Relaxed structures from a DFT study of Cl substituting for Ni at the coincidence interface of NiAl(110) with two sheets of graphene

They can include metastable forms and reference structures, such as a clean host or a free molecule. Learned potentials proposed many of the starting structures, and made any amorphous part.

A periodic cell (Al64ClNi63), relaxed in r2SCAN+rVV10:
128
Lattice="11.4287 0 0 0 11.4287 0 0 0 11.4287" pbc="T T T"
Ni 2.832 2.825 0.007
Ni 8.61 2.824 0.005
Ni 5.721 2.859 0.006
Ni 0.007 2.965 0.007
Ni 0.007 5.712 0.006
Ni 2.868 5.711 0.006
Ni 5.721 5.712 0.006
Ni 8.574 5.713 0.006
Ni 0.007 8.459 0.006
Ni 2.832 8.601 0.007
Ni 5.72 8.565 0.006
Ni 8.61 8.599 0.005
Cl 0.006 11.426 0.006
Ni 2.975 11.426 0.007
Ni 5.721 11.426 0.006
Ni 8.466 11.427 0.006
Al 4.309 1.44 1.448
Al 7.133 1.439 1.448
Al 1.449 4.3 1.449
Al 4.292 4.282 1.428
Al 7.151 4.283 1.428
Al 9.993 4.301 1.448
Al 1.448 7.124 1.448
Al 4.291 7.141 1.428
Al 7.151 7.142 1.428
Al 9.994 7.124 1.449
Al 4.309 9.985 1.45
Al 7.133 9.984 1.447
Al 1.498 1.487 1.497
Al 9.946 1.488 1.497
Al 1.498 9.938 1.499
Al 9.945 9.935 1.496
Ni 0.008 2.825 2.833
Ni 0.007 8.6 2.833
Ni 2.835 11.427 2.834
Ni 8.608 11.425 2.833
Ni 2.901 2.892 2.902
Ni 5.722 2.868 2.876
Ni 8.541 2.891 2.902
Ni 0.006 5.712 2.868
Ni 2.877 5.711 2.877
Ni 5.721 5.712 2.856
Ni 8.565 5.712 2.877
Ni 2.901 8.531 2.901
Ni 8.54 8.534 2.902
Ni 5.721 8.556 2.876
Ni 5.721 11.427 2.868
Ni 0.008 11.426 2.977
Al 1.448 1.439 4.309
Al 4.292 1.42 4.291
Al 7.15 1.42 4.291
Al 9.995 1.439 4.309
Al 1.429 4.283 4.292
Al 4.304 4.295 4.303
Al 7.138 4.295 4.303
Al 10.014 4.282 4.291
Al 1.429 7.141 4.291
Al 4.303 7.129 4.303
Al 7.138 7.13 4.303
Al 10.013 7.142 4.291
Al 1.449 9.985 4.309
Al 4.292 10.004 4.291
Al 7.15 10.004 4.291
Al 9.994 9.986 4.308
Ni 5.721 2.849 5.72
Ni 0.006 2.86 5.721
Ni 2.876 2.867 5.721
Ni 8.565 2.868 5.721
Ni 0.007 5.712 5.721
Ni 2.857 5.712 5.721
Ni 5.721 5.712 5.721
Ni 8.585 5.712 5.72
Ni 0.007 8.564 5.72
Ni 2.877 8.556 5.72
Ni 5.721 8.576 5.721
Ni 8.565 8.557 5.72
Ni 0.007 11.426 5.72
Ni 2.87 11.427 5.72
Ni 5.721 11.426 5.721
Ni 8.572 11.425 5.721
Al 1.448 1.438 7.133
Al 9.993 1.439 7.132
Al 4.303 4.294 7.138
Al 7.138 4.295 7.138
Al 4.303 7.129 7.138
Al 7.138 7.13 7.138
Al 10.013 7.142 7.15
Al 1.447 9.986 7.132
Al 4.292 10.004 7.15
Al 7.15 10.004 7.15
Al 9.994 9.985 7.133
Al 4.292 1.42 7.15
Al 7.15 1.42 7.151
Al 1.429 4.282 7.151
Al 10.013 4.283 7.15
Al 1.428 7.142 7.15
Ni 2.902 2.89 8.54
Ni 8.541 2.893 8.54
Ni 2.901 8.533 8.54
Ni 8.541 8.532 8.54
Ni 0.006 11.426 8.464
Ni 0.006 2.824 8.608
Ni 5.721 2.869 8.565
Ni 0.007 5.712 8.572
Ni 2.877 5.712 8.564
Ni 5.721 5.712 8.585
Ni 8.565 5.713 8.564
Ni 0.006 8.599 8.608
Ni 5.72 8.556 8.565
Ni 2.834 11.427 8.608
Ni 5.721 11.426 8.572
Ni 8.607 11.426 8.607
Al 1.496 1.489 9.946
Al 9.945 1.486 9.942
Al 1.495 9.936 9.944
Al 9.945 9.938 9.944
Al 4.309 1.44 9.994
Al 7.133 1.439 9.992
Al 1.448 4.3 9.992
Al 4.291 4.282 10.013
Al 7.151 4.283 10.013
Al 9.994 4.3 9.993
Al 1.449 7.124 9.993
Al 4.291 7.141 10.013
Al 7.15 7.142 10.013
Al 9.993 7.125 9.992
Al 4.309 9.986 9.993
Al 7.133 9.985 9.993

A periodic cell (Al54C80Ni54), relaxed in r2SCAN+rVV10 with the first 58 atoms held:
188
Lattice="8.5725 0 0 0 12.1234 0 -4.1205 0 20.717" pbc="T T T"
C -2.242 1.199 15.523
C -0.816 1.199 15.523
C 2.044 1.199 15.522
C 3.47 1.199 15.521
C -2.959 2.412 15.52
C -0.099 2.412 15.523
C 1.327 2.412 15.523
C 4.187 2.412 15.52
C -2.241 3.624 15.518
C -0.817 3.624 15.521
C 2.045 3.624 15.52
C 3.47 3.624 15.517
C -2.959 4.836 15.518
C -0.099 4.836 15.52
C 1.327 4.836 15.518
C 4.188 4.836 15.517
C -2.242 6.049 15.521
C -0.816 6.049 15.519
C 2.044 6.049 15.517
C 3.47 6.049 15.518
C -2.959 7.262 15.518
C -0.099 7.261 15.52
C 1.327 7.261 15.518
C 4.188 7.262 15.517
C -2.241 8.473 15.518
C -0.817 8.473 15.521
C 2.045 8.473 15.52
C 3.47 8.473 15.517
C -2.959 9.685 15.52
C -0.099 9.686 15.523
C 1.327 9.686 15.523
C 4.187 9.686 15.52
C -2.242 10.898 15.523
C -0.816 10.898 15.523
C 2.044 10.899 15.522
C 3.47 10.899 15.521
C -2.96 12.11 15.522
C -0.098 12.11 15.523
C 1.327 12.11 15.521
C 4.188 12.11 15.52
Al -2.02 2.006 19.077
Al 0.838 2.009 19.075
Al 3.696 2.007 19.075
Al -2.019 6.049 19.073
Al 0.839 6.049 19.079
Al 3.695 6.049 19.073
Al -2.02 10.091 19.077
Al 0.838 10.088 19.075
Al 3.696 10.09 19.075
Ni -3.449 4.029 19.255
Ni -0.593 4.028 19.253
Ni 2.267 4.027 19.254
Ni -3.449 8.068 19.255
Ni -0.593 8.069 19.253
Ni 2.267 8.07 19.254
Ni -3.45 12.11 19.255
Ni -0.588 12.11 19.253
Ni 2.263 12.11 19.255
Ni 0.672 2.006 0.474
Ni 3.53 2.007 0.474
Ni 6.387 2.007 0.474
Al 2.101 4.027 0.451
Al 4.958 4.027 0.45
Al 7.816 4.027 0.451
Ni 0.672 6.048 0.474
Ni 3.529 6.048 0.474
Ni 6.388 6.048 0.474
Al 2.101 8.068 0.451
Al 4.958 8.068 0.45
Al 7.816 8.068 0.451
Ni 0.672 10.089 0.474
Ni 3.53 10.089 0.474
Ni 6.387 10.089 0.474
Al 2.101 12.109 0.45
Al 4.958 12.109 0.452
Al 7.815 12.109 0.451
Al 2.101 2.005 2.485
Al 4.958 2.006 2.485
Al 7.816 2.005 2.485
Ni 0.672 4.026 2.467
Ni 3.529 4.026 2.467
Ni 6.387 4.026 2.467
Al 2.1 6.046 2.485
Al 4.958 6.046 2.485
Al 7.816 6.046 2.485
Ni 0.672 8.067 2.467
Ni 3.53 8.067 2.467
Ni 6.387 8.067 2.466
Al 2.101 10.088 2.485
Al 4.958 10.088 2.485
Al 7.816 10.088 2.485
Ni 0.672 12.108 2.466
Ni 3.529 12.108 2.467
Ni 6.387 12.108 2.467
Ni 0.672 2.004 4.515
Ni 3.529 2.004 4.515
Ni 6.387 2.004 4.515
Al -0.757 4.025 4.497
Al 2.101 4.025 4.497
Al 4.958 4.025 4.497
Ni 0.672 6.045 4.515
Ni 3.529 6.045 4.515
Ni 6.387 6.045 4.514
Al -0.757 8.066 4.497
Al 2.101 8.066 4.497
Al 4.958 8.066 4.497
Ni 0.672 10.086 4.515
Ni 3.529 10.086 4.515
Ni 6.387 10.087 4.515
Al -0.757 12.107 4.497
Al 2.1 12.107 4.497
Al 4.958 12.107 4.497
Al -0.756 2.004 6.531
Al 2.1 2.004 6.53
Al 4.958 2.004 6.531
Ni 0.671 4.024 6.508
Ni 3.53 4.024 6.508
Ni 6.387 4.024 6.508
Al -0.757 6.045 6.53
Al 2.1 6.045 6.532
Al 4.958 6.045 6.53
Ni 0.671 8.065 6.508
Ni 3.53 8.065 6.508
Ni 6.387 8.066 6.508
Al -0.756 10.086 6.531
Al 2.1 10.086 6.53
Al 4.958 10.086 6.531
Ni 0.673 12.107 6.508
Ni 3.529 12.106 6.509
Ni 6.387 12.107 6.508
Ni 0.674 2.003 8.445
Ni 3.528 2.003 8.444
Ni 6.386 2.005 8.444
Ni 0.668 6.045 8.445
Ni 3.532 6.045 8.445
Ni 6.387 6.045 8.442
Ni 0.674 10.086 8.445
Ni 3.528 10.087 8.444
Ni 6.386 10.084 8.444
Al -0.757 4.023 8.626
Al 2.101 4.026 8.622
Al 4.958 4.023 8.626
Al -0.757 8.066 8.626
Al 2.101 8.063 8.622
Al 4.958 8.066 8.626
Al -0.758 12.106 8.623
Al 2.1 12.106 8.627
Al 4.959 12.106 8.624
C -1.547 0.008 12.184
C 1.314 0.008 12.18
C 2.739 0.008 12.179
C 5.601 0.008 12.184
C -0.829 1.221 12.184
C 0.596 1.221 12.181
C 3.458 1.221 12.181
C 4.882 1.221 12.184
C -1.548 2.433 12.182
C 1.315 2.433 12.181
C 2.739 2.433 12.181
C 5.601 2.433 12.183
C -0.829 3.645 12.18
C 0.596 3.645 12.18
C 3.457 3.645 12.181
C 4.882 3.645 12.18
C -1.547 4.858 12.181
C 1.314 4.858 12.179
C 2.739 4.858 12.178
C 5.601 4.858 12.182
C -0.828 6.07 12.183
C 0.595 6.07 12.178
C 3.458 6.07 12.179
C 4.882 6.07 12.182
C -1.547 7.282 12.181
C 1.314 7.282 12.179
C 2.739 7.282 12.178
C 5.601 7.282 12.182
C -0.829 8.495 12.18
C 0.596 8.495 12.18
C 3.457 8.495 12.181
C 4.882 8.495 12.18
C -1.548 9.707 12.182
C 1.315 9.707 12.181
C 2.739 9.707 12.181
C 5.601 9.707 12.183
C -0.829 10.919 12.184
C 0.596 10.919 12.181
C 3.458 10.919 12.181
C 4.882 10.919 12.183

A periodic cell (Al54C80ClNi53), relaxed in r2SCAN+rVV10 with the first 58 atoms held:
188
Lattice="8.5725 0 0 0 12.1234 0 -4.1205 0 20.717" pbc="T T T"
C -2.242 1.199 15.523
C -0.816 1.199 15.523
C 2.044 1.199 15.521
C 3.47 1.199 15.521
C -2.959 2.412 15.52
C -0.099 2.412 15.523
C 1.327 2.412 15.523
C 4.187 2.412 15.52
C -2.242 3.624 15.518
C -0.817 3.624 15.521
C 2.045 3.624 15.52
C 3.47 3.624 15.517
C -2.959 4.836 15.518
C -0.098 4.836 15.52
C 1.327 4.836 15.518
C 4.188 4.836 15.517
C -2.242 6.049 15.521
C -0.816 6.049 15.519
C 2.044 6.049 15.517
C 3.47 6.049 15.518
C -2.959 7.262 15.518
C -0.098 7.261 15.52
C 1.327 7.261 15.518
C 4.188 7.262 15.517
C -2.242 8.473 15.518
C -0.817 8.473 15.521
C 2.045 8.473 15.52
C 3.47 8.473 15.517
C -2.959 9.685 15.52
C -0.099 9.686 15.523
C 1.327 9.686 15.523
C 4.187 9.686 15.52
C -2.242 10.898 15.523
C -0.816 10.898 15.523
C 2.044 10.899 15.521
C 3.47 10.899 15.521
C -2.96 12.11 15.522
C -0.098 12.11 15.523
C 1.327 12.11 15.521
C 4.188 12.11 15.52
Al -2.02 2.006 19.077
Al 0.838 2.009 19.075
Al 3.696 2.007 19.075
Al -2.019 6.049 19.073
Al 0.839 6.049 19.079
Al 3.695 6.049 19.073
Al -2.02 10.091 19.077
Al 0.838 10.088 19.075
Al 3.696 10.09 19.075
Ni -3.449 4.03 19.255
Ni -0.593 4.028 19.253
Ni 2.267 4.027 19.254
Ni -3.449 8.068 19.255
Ni -0.593 8.07 19.253
Ni 2.267 8.07 19.254
Ni -3.45 12.11 19.255
Ni -0.588 12.11 19.254
Ni 2.263 12.11 19.255
Al 2.1 4.028 0.441
Al 4.959 4.028 0.441
Al 7.815 4.026 0.441
Al 2.1 8.069 0.442
Al 4.959 8.069 0.441
Al 7.815 8.071 0.441
Al 2.101 12.11 0.447
Al 4.956 12.11 0.447
Al 7.816 12.11 0.447
Ni 0.672 2.006 0.465
Ni 3.53 2.009 0.465
Ni 6.386 2.006 0.467
Ni 0.67 6.049 0.465
Ni 3.529 6.049 0.466
Ni 6.389 6.049 0.465
Ni 0.672 10.091 0.464
Ni 3.529 10.088 0.465
Ni 6.386 10.091 0.467
Ni 0.669 4.026 2.444
Ni 3.529 4.034 2.444
Ni 6.392 4.024 2.449
Ni 0.669 8.071 2.444
Ni 3.529 8.064 2.444
Ni 6.392 8.073 2.448
Al 2.103 2.007 2.472
Al 4.954 2.008 2.47
Al 7.818 2.004 2.47
Al 2.09 6.049 2.469
Al 4.969 6.049 2.467
Al 7.819 6.049 2.469
Al 2.103 10.09 2.471
Al 4.954 10.089 2.47
Al 7.817 10.094 2.47
Ni 0.676 12.11 2.466
Ni 3.528 12.11 2.455
Ni 6.383 12.111 2.457
Ni 0.675 2.014 4.495
Ni 3.529 2.014 4.502
Ni 6.383 2.004 4.484
Al -0.755 4.025 4.474
Al 2.102 4.029 4.466
Al 4.957 4.029 4.466
Ni 0.651 6.049 4.515
Ni 3.525 6.048 4.455
Ni 6.42 6.049 4.498
Al -0.755 8.072 4.475
Al 2.102 8.068 4.466
Al 4.957 8.068 4.466
Ni 0.676 10.083 4.494
Ni 3.529 10.083 4.502
Ni 6.383 10.094 4.484
Al -0.756 12.11 4.485
Al 2.103 12.11 4.487
Al 4.952 12.111 4.483
Al 4.967 6.049 6.437
Al -0.769 2.001 6.495
Al 2.101 1.981 6.497
Al 4.961 2.016 6.501
Ni 0.683 4.01 6.475
Ni 3.517 4.04 6.492
Ni 6.386 4.037 6.461
Al 2.095 6.049 6.475
Ni 0.683 8.088 6.476
Ni 3.516 8.056 6.492
Ni 6.385 8.06 6.46
Al -0.769 10.097 6.494
Al 2.101 10.117 6.497
Al 4.961 10.081 6.501
Ni 0.66 12.11 6.515
Ni 3.541 12.111 6.512
Ni 6.379 12.11 6.488
Al -0.703 6.049 6.603
Ni 0.649 2.042 8.422
Ni 3.54 1.983 8.421
Ni 6.375 1.984 8.416
Ni 3.668 6.049 8.368
Ni 6.298 6.049 8.384
Ni 0.649 10.055 8.421
Ni 3.54 10.115 8.421
Ni 6.376 10.114 8.416
Al 2.115 3.942 8.497
Al -0.819 4.014 8.528
Al -0.819 8.084 8.527
Al 2.115 8.156 8.497
Al 4.971 3.991 8.612
Al 4.972 8.107 8.612
Al -0.755 12.111 8.609
Al 2.077 12.11 8.616
Al 4.962 12.111 8.617
Cl 1.804 6.05 9.673
C -0.854 1.204 12.177
C 0.571 1.205 12.178
C 3.432 1.205 12.177
C 4.857 1.204 12.175
C -1.573 2.416 12.208
C 1.29 2.416 12.227
C 2.713 2.416 12.225
C 5.576 2.416 12.206
C -1.573 9.689 12.207
C 1.29 9.689 12.227
C 2.713 9.689 12.225
C 5.576 9.689 12.206
C -0.854 10.901 12.177
C 0.571 10.901 12.178
C 3.432 10.901 12.177
C 4.857 10.901 12.175
C -1.572 12.114 12.162
C 1.289 12.114 12.162
C 2.714 12.114 12.161
C 5.575 12.114 12.162
C -0.854 3.628 12.264
C 0.571 3.628 12.289
C 3.432 3.629 12.28
C 4.857 3.628 12.255
C -1.573 4.84 12.296
C 5.575 4.841 12.291
C -0.853 6.053 12.336
C 4.856 6.053 12.322
C -1.573 7.265 12.296
C 5.576 7.265 12.291
C -0.854 8.477 12.264
C 0.571 8.477 12.289
C 3.432 8.477 12.28
C 4.857 8.477 12.255
C 1.288 4.838 12.377
C 2.714 4.839 12.365
C 0.568 6.053 12.394
C 3.434 6.053 12.372
C 1.288 7.267 12.377
C 2.714 7.267 12.364

A periodic cell (Al54C80ClNi53), relaxed in r2SCAN+rVV10 with the first 58 atoms held:
188
Lattice="8.5725 0 0 0 12.1234 0 -4.1205 0 20.717" pbc="T T T"
C -2.242 1.199 15.523
C -0.816 1.199 15.523
C 2.044 1.199 15.521
C 3.47 1.199 15.521
C -2.959 2.412 15.52
C -0.099 2.412 15.523
C 1.327 2.412 15.523
C 4.187 2.412 15.52
C -2.242 3.624 15.518
C -0.817 3.624 15.521
C 2.045 3.624 15.52
C 3.47 3.624 15.517
C -2.959 4.836 15.518
C -0.098 4.836 15.52
C 1.327 4.836 15.518
C 4.188 4.836 15.517
C -2.242 6.049 15.521
C -0.816 6.049 15.519
C 2.044 6.049 15.517
C 3.47 6.049 15.518
C -2.959 7.262 15.518
C -0.098 7.261 15.52
C 1.327 7.261 15.518
C 4.188 7.262 15.517
C -2.242 8.473 15.518
C -0.817 8.473 15.521
C 2.045 8.473 15.52
C 3.47 8.473 15.517
C -2.959 9.685 15.52
C -0.099 9.686 15.523
C 1.327 9.686 15.523
C 4.187 9.686 15.52
C -2.242 10.898 15.523
C -0.816 10.898 15.523
C 2.044 10.899 15.521
C 3.47 10.899 15.521
C -2.96 12.11 15.522
C -0.098 12.11 15.523
C 1.327 12.11 15.521
C 4.188 12.11 15.52
Al -2.02 2.006 19.077
Al 0.838 2.009 19.075
Al 3.696 2.007 19.075
Al -2.019 6.049 19.073
Al 0.839 6.049 19.079
Al 3.695 6.049 19.073
Al -2.02 10.091 19.077
Al 0.838 10.088 19.075
Al 3.696 10.09 19.075
Ni -3.449 4.03 19.255
Ni -0.593 4.028 19.253
Ni 2.267 4.027 19.254
Ni -3.449 8.068 19.255
Ni -0.593 8.07 19.253
Ni 2.267 8.07 19.254
Ni -3.45 12.11 19.255
Ni -0.588 12.11 19.254
Ni 2.263 12.11 19.255
Al 2.1 4.026 0.447
Al 4.96 4.027 0.445
Al 7.816 4.027 0.447
Al 2.102 8.066 0.441
Al 4.957 8.067 0.441
Al 7.817 8.068 0.442
Al 2.102 12.111 0.44
Al 4.957 12.109 0.444
Al 7.816 12.109 0.442
Ni 0.671 2.007 0.465
Ni 3.531 2.007 0.467
Ni 6.388 2.005 0.465
Ni 0.672 6.046 0.463
Ni 3.53 6.046 0.466
Ni 6.389 6.049 0.464
Ni 0.674 10.089 0.466
Ni 3.529 10.088 0.466
Ni 6.386 10.088 0.466
Ni 0.677 8.064 2.444
Ni 3.525 8.062 2.448
Ni 6.389 8.071 2.444
Ni 0.676 12.109 2.444
Ni 3.526 12.111 2.45
Ni 6.389 12.101 2.446
Al 2.1 2.008 2.47
Al 4.964 2.004 2.471
Al 7.815 2.005 2.472
Ni 0.669 4.025 2.466
Ni 3.535 4.024 2.456
Ni 6.389 4.025 2.454
Al 2.1 6.041 2.469
Al 4.964 6.046 2.469
Al 7.815 6.045 2.471
Al 2.099 10.086 2.47
Al 4.949 10.086 2.469
Al 7.827 10.086 2.47
Ni 0.67 1.995 4.495
Ni 3.536 2.004 4.484
Ni 6.389 1.995 4.502
Al -0.757 4.022 4.487
Al 2.102 4.022 4.484
Al 4.966 4.021 4.482
Ni 0.67 6.048 4.493
Ni 3.535 6.038 4.483
Ni 6.389 6.049 4.5
Al -0.756 8.065 4.465
Al 2.101 8.06 4.475
Al 4.962 8.065 4.466
Ni 0.695 10.083 4.516
Ni 3.499 10.083 4.5
Ni 6.393 10.084 4.457
Al -0.756 12.103 4.467
Al 2.1 12.107 4.476
Al 4.962 12.102 4.468
Al 4.953 10.082 6.441
Al -0.754 2.026 6.498
Al 2.115 2.006 6.494
Al 4.958 1.99 6.502
Ni 0.687 4.02 6.513
Ni 3.541 4.02 6.487
Ni 6.377 4.019 6.511
Al -0.754 6.013 6.495
Al 2.116 6.034 6.494
Al 4.958 6.049 6.499
Ni 0.664 8.041 6.474
Ni 3.535 8.07 6.46
Ni 6.403 8.075 6.492
Al -0.748 10.082 6.476
Ni 0.663 12.12 6.477
Ni 3.533 12.092 6.462
Ni 6.403 12.089 6.494
Al 2.05 10.081 6.604
Ni 0.7 1.963 8.421
Ni 3.543 2.024 8.417
Ni 6.378 2.025 8.422
Ni 3.547 6.015 8.417
Ni 6.378 6.015 8.418
Ni 0.697 6.075 8.42
Ni 3.621 10.082 8.387
Ni 6.256 10.082 8.373
Al -0.769 0.066 8.501
Al -0.769 7.971 8.497
Al 2.167 8.043 8.525
Al 2.166 12.116 8.529
Al 4.949 0.015 8.611
Al -0.731 4.019 8.613
Al 2.101 4.021 8.607
Al 4.958 4.019 8.619
Al 4.948 8.024 8.611
Cl -0.433 10.066 9.664
C -0.897 1.213 12.248
C 0.527 1.214 12.242
C 3.389 1.213 12.215
C 4.814 1.213 12.22
C -1.616 2.424 12.186
C 1.246 2.425 12.183
C 2.67 2.425 12.178
C 5.533 2.424 12.182
C -0.898 3.638 12.159
C 0.528 3.638 12.159
C 3.389 3.637 12.156
C 4.814 3.638 12.156
C -1.616 4.852 12.165
C 1.246 4.851 12.162
C 2.67 4.851 12.159
C 5.532 4.851 12.164
C -0.897 6.064 12.204
C 0.527 6.064 12.198
C 3.389 6.064 12.186
C 4.813 6.064 12.192
C 1.245 7.276 12.247
C 2.67 7.276 12.231
C 5.531 7.275 12.247
C -1.615 0.001 12.32
C 1.245 0.001 12.3
C 2.671 0.001 12.268
C 5.532 0.001 12.285
C -1.616 7.276 12.263
C -0.899 8.487 12.349
C 0.527 8.487 12.329
C 3.389 8.488 12.273
C 4.813 8.487 12.284
C 2.67 9.7 12.311
C 5.533 9.7 12.341
C 3.389 10.912 12.297
C 4.813 10.912 12.311
C -1.618 9.7 12.401
C 1.246 9.7 12.359
C -0.899 10.914 12.411
C 0.528 10.914 12.386

A periodic cell (Al54C80ClNi53), relaxed in r2SCAN+rVV10 with the first 58 atoms held:
188
Lattice="8.5725 0 0 0 12.1234 0 -4.1205 0 20.717" pbc="T T T"
C -2.242 1.199 15.523
C -0.816 1.199 15.523
C 2.044 1.199 15.521
C 3.47 1.199 15.521
C -2.959 2.412 15.52
C -0.099 2.412 15.523
C 1.327 2.412 15.523
C 4.187 2.412 15.52
C -2.242 3.624 15.518
C -0.817 3.624 15.521
C 2.045 3.624 15.52
C 3.47 3.624 15.517
C -2.959 4.836 15.518
C -0.098 4.836 15.52
C 1.327 4.836 15.518
C 4.188 4.836 15.517
C -2.242 6.049 15.521
C -0.816 6.049 15.519
C 2.044 6.049 15.517
C 3.47 6.049 15.518
C -2.959 7.262 15.518
C -0.098 7.261 15.52
C 1.327 7.261 15.518
C 4.188 7.262 15.517
C -2.242 8.473 15.518
C -0.817 8.473 15.521
C 2.045 8.473 15.52
C 3.47 8.473 15.517
C -2.959 9.685 15.52
C -0.099 9.686 15.523
C 1.327 9.686 15.523
C 4.187 9.686 15.52
C -2.242 10.898 15.523
C -0.816 10.898 15.523
C 2.044 10.899 15.521
C 3.47 10.899 15.521
C -2.96 12.11 15.522
C -0.098 12.11 15.523
C 1.327 12.11 15.521
C 4.188 12.11 15.52
Al -2.02 2.006 19.077
Al 0.838 2.009 19.075
Al 3.696 2.007 19.075
Al -2.019 6.049 19.073
Al 0.839 6.049 19.079
Al 3.695 6.049 19.073
Al -2.02 10.091 19.077
Al 0.838 10.088 19.075
Al 3.696 10.09 19.075
Ni -3.449 4.03 19.255
Ni -0.593 4.028 19.253
Ni 2.267 4.027 19.254
Ni -3.449 8.068 19.255
Ni -0.593 8.07 19.253
Ni 2.267 8.07 19.254
Ni -3.45 12.11 19.255
Ni -0.588 12.11 19.254
Ni 2.263 12.11 19.255
Al 2.101 4.028 0.442
Al 4.958 4.027 0.44
Al 7.814 4.028 0.442
Al 2.101 8.069 0.442
Al 4.958 8.071 0.44
Al 7.814 8.07 0.442
Al 2.101 12.111 0.447
Al 4.956 12.11 0.449
Al 7.816 12.111 0.446
Ni 0.672 2.009 0.465
Ni 3.529 2.007 0.465
Ni 6.387 2.006 0.467
Ni 0.671 6.049 0.466
Ni 3.53 6.049 0.465
Ni 6.385 6.049 0.465
Ni 0.671 10.088 0.465
Ni 3.529 10.091 0.465
Ni 6.387 10.091 0.467
Ni 0.672 4.034 2.444
Ni 3.532 4.027 2.444
Ni 6.381 4.025 2.448
Ni 0.672 8.064 2.444
Ni 3.532 8.072 2.444
Ni 6.381 8.073 2.449
Al 2.098 2.007 2.472
Al 4.956 2.004 2.47
Al 7.819 2.008 2.47
Al 2.111 6.049 2.469
Al 4.954 6.049 2.469
Al 7.804 6.049 2.468
Al 2.098 10.091 2.472
Al 4.955 10.094 2.47
Al 7.819 10.09 2.471
Ni 0.672 12.111 2.454
Ni 3.524 12.111 2.467
Ni 6.39 12.11 2.458
Ni 0.671 2.015 4.502
Ni 3.525 2.014 4.494
Ni 6.39 2.004 4.484
Al -0.757 4.03 4.466
Al 2.099 4.03 4.466
Al 4.955 4.025 4.475
Ni 0.676 6.05 4.455
Ni 3.549 6.049 4.515
Ni 6.351 6.049 4.499
Al -0.757 8.068 4.466
Al 2.099 8.068 4.466
Al 4.955 8.073 4.475
Ni 0.672 10.084 4.502
Ni 3.525 10.084 4.495
Ni 6.39 10.094 4.484
Al -0.751 12.111 4.484
Al 2.098 12.111 4.488
Al 4.956 12.111 4.486
Al -0.767 6.049 6.435
Al -0.761 2.016 6.502
Al 2.099 1.981 6.498
Al 4.969 2.001 6.495
Ni 0.683 4.041 6.491
Ni 3.518 4.01 6.477
Ni 6.388 4.037 6.46
Al 2.104 6.049 6.474
Ni 0.683 8.058 6.491
Ni 3.517 8.088 6.476
Ni 6.388 8.061 6.461
Al -0.761 10.082 6.502
Al 2.099 10.117 6.498
Al 4.969 10.097 6.496
Ni 0.66 12.111 6.513
Ni 3.541 12.111 6.516
Ni 6.394 12.111 6.488
Al 4.903 6.049 6.604
Ni 0.66 1.984 8.422
Ni 3.55 2.043 8.422
Ni 6.397 1.984 8.417
Ni 0.53 6.049 8.366
Ni 6.477 6.05 8.384
Ni 0.661 10.115 8.422
Ni 3.55 10.055 8.422
Ni 6.397 10.114 8.417
Al 2.085 3.944 8.498
Al 5.019 4.015 8.528
Al 5.019 8.084 8.528
Al 2.084 8.154 8.498
Al -0.772 3.991 8.612
Al -0.772 8.108 8.612
Al -0.762 12.111 8.617
Al 2.123 12.111 8.616
Al 4.955 12.111 8.611
Cl 2.383 6.048 9.678
C -0.818 1.207 12.175
C 0.606 1.207 12.177
C 3.468 1.207 12.179
C 4.892 1.207 12.177
C -1.537 2.419 12.205
C 1.325 2.419 12.225
C 2.749 2.419 12.229
C 5.611 2.419 12.209
C -1.537 9.691 12.204
C 1.325 9.692 12.224
C 2.749 9.692 12.228
C 5.611 9.691 12.209
C -0.818 10.903 12.175
C 0.606 10.903 12.176
C 3.468 10.903 12.179
C 4.892 10.903 12.177
C -1.536 12.117 12.162
C 1.325 12.117 12.163
C 2.75 12.117 12.162
C 5.611 12.117 12.163
C -0.818 3.631 12.253
C 0.607 3.631 12.277
C 3.468 3.631 12.295
C 4.893 3.63 12.267
C -1.537 4.843 12.288
C 5.611 4.843 12.3
C -0.817 6.055 12.317
C 4.892 6.055 12.344
C -1.537 7.267 12.288
C 5.611 7.268 12.299
C -0.818 8.479 12.252
C 0.607 8.479 12.275
C 3.468 8.479 12.294
C 4.893 8.48 12.266
C 1.325 4.842 12.362
C 2.751 4.841 12.384
C 0.605 6.055 12.362
C 3.47 6.055 12.407
C 1.325 7.269 12.36
C 2.751 7.27 12.383
